Relaxed surfaces of Rh4ZnSi2 (C2/m)

Miller indices refer to the conventional cell with roughly a = 11.3 Å, b = 2.9 Å, c = 6.3 Å, beta = 114.2°. A slab's termination, or an adsorbate's site, needn't be the most stable one. Unless it was free, the lattice is the bulk crystal's, which may come from another functional.

A (001) slab (24 Rh, 12 Si and 6 Zn atoms), relaxed in r2SCAN:
42
Lattice="2.9365 0 0 0 11.5829 0 0 0 31.4329" pbc="T T F"
Zn 0 11.571 7.123
Rh 0 4.098 8.633
Rh 1.468 10.001 8.644
Rh 1.468 1.396 8.712
Rh 0 7.291 8.687
Si 1.468 5.714 9.596
Si 0 11.477 9.83
Si 1.468 3.169 10.268
Si 0 8.906 10.29
Rh 0 1.62 11.377
Rh 0 4.738 11.432
Rh 1.468 7.341 11.361
Rh 1.468 10.451 11.498
Zn 1.468 3.117 12.849
Zn 0 8.805 12.877
Rh 0 1.452 14.267
Rh 1.468 7.217 14.307
Rh 0 4.545 14.373
Rh 1.468 10.3 14.385
Si 1.468 2.978 15.435
Si 0 8.755 15.481
Si 1.468 0.432 15.952
Si 0 6.209 15.997
Rh 0 10.47 17.047
Rh 0 1.97 17.126
Rh 1.468 4.642 17.06
Rh 1.468 7.735 17.166
Zn 1.468 0.382 18.556
Zn 0 6.07 18.584
Rh 0 10.318 19.935
Rh 1.468 4.449 20.001
Rh 0 1.846 20.072
Rh 1.468 7.567 20.056
Si 1.468 0.281 21.142
Si 0 6.017 21.165
Si 1.468 9.293 21.603
Si 0 3.473 21.837
Rh 1.468 1.895 22.745
Rh 0 7.791 22.72
Rh 1.468 5.089 22.8
Rh 0 10.769 22.789
Zn 1.468 9.198 24.31

A (001) slab (12 Rh, 6 Si and 3 Zn atoms), relaxed in r2SCAN with the first 9 atoms held:
21
Lattice="2.9365 0 0 -1.4683 5.7914 0 0 0 30.0131" pbc="T T F"
Zn 0 0 11.448
Rh 0 4.166 12.868
Rh 1.468 1.462 12.958
Si 1.468 5.698 14.041
Si 1.468 3.155 14.552
Rh 0 1.601 15.635
Rh 0 4.687 15.726
Zn 1.468 3.062 17.146
Rh 0 1.437 18.565
Rh 1.468 1.023 7.27
Rh 1.468 4.19 7.318
Si 0 2.626 8.241
Si 0 0.057 8.904
Rh 0 4.275 9.975
Rh 1.468 1.641 10.057
Rh 0 4.508 18.663
Si 1.468 2.97 19.787
Si 1.468 0.421 20.241
Rh 1.468 4.707 21.341
Rh 0 1.894 21.428
Zn 1.468 0.315 22.943

A (401) slab (20 Rh, 10 Si and 5 Zn atoms), relaxed in r2SCAN:
35
Lattice="2.9365 0 0 -1.4683 16.0129 0 0 0 23.1926" pbc="T T F"
Si 1.468 11.689 7.219
Zn 1.468 8.067 7.303
Rh 0 2.185 7.42
Rh 0 5.84 7.436
Rh 0 13.494 7.447
Si 1.468 3.937 7.69
Rh 0 10.068 7.986
Si 1.468 6.014 9.301
Rh 1.468 15.746 9.3
Zn 1.468 1.923 9.449
Rh 0 7.859 9.643
Rh 1.468 11.948 9.576
Rh 0 4.099 9.727
Si 0 13.841 9.723
Si 1.468 0.006 11.224
Rh 1.468 9.78 11.521
Rh 0 1.879 11.569
Rh 1.468 5.997 11.624
Zn 0 11.944 11.596
Rh 1.468 14.108 11.672
Si 0 7.87 11.969
Rh 1.468 0.017 13.549
Rh 1.468 3.776 13.466
Si 0 10.047 13.469
Rh 1.468 11.941 13.617
Zn 0 5.952 13.744
Si 0 1.862 13.891
Rh 1.468 8.142 13.892
Rh 0 13.821 15.206
Si 0 3.938 15.503
Rh 0 10.394 15.746
Rh 1.468 2.035 15.757
Rh 1.468 5.691 15.772
Zn 1.468 15.821 15.89
Si 1.468 12.2 15.973

A (100) slab (12 Rh, 6 Si and 3 Zn atoms), relaxed in r2SCAN:
21
Lattice="2.9365 0 0 0 6.3176 0 0 0 28.7275" pbc="T T F"
Rh 0 4.651 7.24
Si 1.468 6.247 8.007
Rh 0 1.806 8.287
Zn 1.468 3.833 9.122
Rh 0 5.817 10.008
Si 1.468 1.43 10.175
Rh 0 3.094 11.112
Rh 1.468 0.725 12.393
Si 0 2.379 13.322
Rh 1.468 4.333 13.514
Zn 0 0 14.364
Rh 1.468 1.984 15.214
Si 0 3.939 15.405
Rh 1.468 5.592 16.335
Rh 0 3.223 17.616
Si 1.468 4.888 18.553
Rh 0 0.501 18.72
Zn 1.468 2.485 19.605
Rh 0 4.511 20.44
Si 1.468 0.07 20.72
Rh 0 1.667 21.488

A (201) slab (16 Rh, 8 Si and 4 Zn atoms), relaxed in r2SCAN:
28
Lattice="2.9365 0 0 -1.4683 10.2501 0 0 0 26.3003" pbc="T T F"
Rh 0.011 0.755 7.228
Si 0.01 9.196 7.367
Zn 0.005 5.599 8.042
Rh 1.477 7.733 8.383
Rh 1.47 3.361 8.552
Si 0.001 1.547 9.378
Rh 0 9.912 9.632
Si 0.002 3.973 10.315
Rh 1.471 5.835 10.328
Rh 1.469 2.196 11.224
Zn 0 0.102 11.654
Rh 0 8.155 11.85
Rh 0 4.438 12.599
Si 1.468 6.342 12.597
Rh 1.469 0.377 13.702
Si 1.468 8.722 13.703
Rh 0 6.91 14.45
Zn 1.468 4.712 14.646
Rh 0 2.618 15.076
Si 1.466 0.841 15.985
Rh 1.466 9.229 15.972
Rh 0 5.152 16.668
Si 1.468 3.267 16.922
Rh -0.002 1.454 17.748
Rh 1.46 7.332 17.917
Zn -0.005 9.466 18.259
Si -0.01 5.868 18.934
Rh 1.457 4.059 19.072
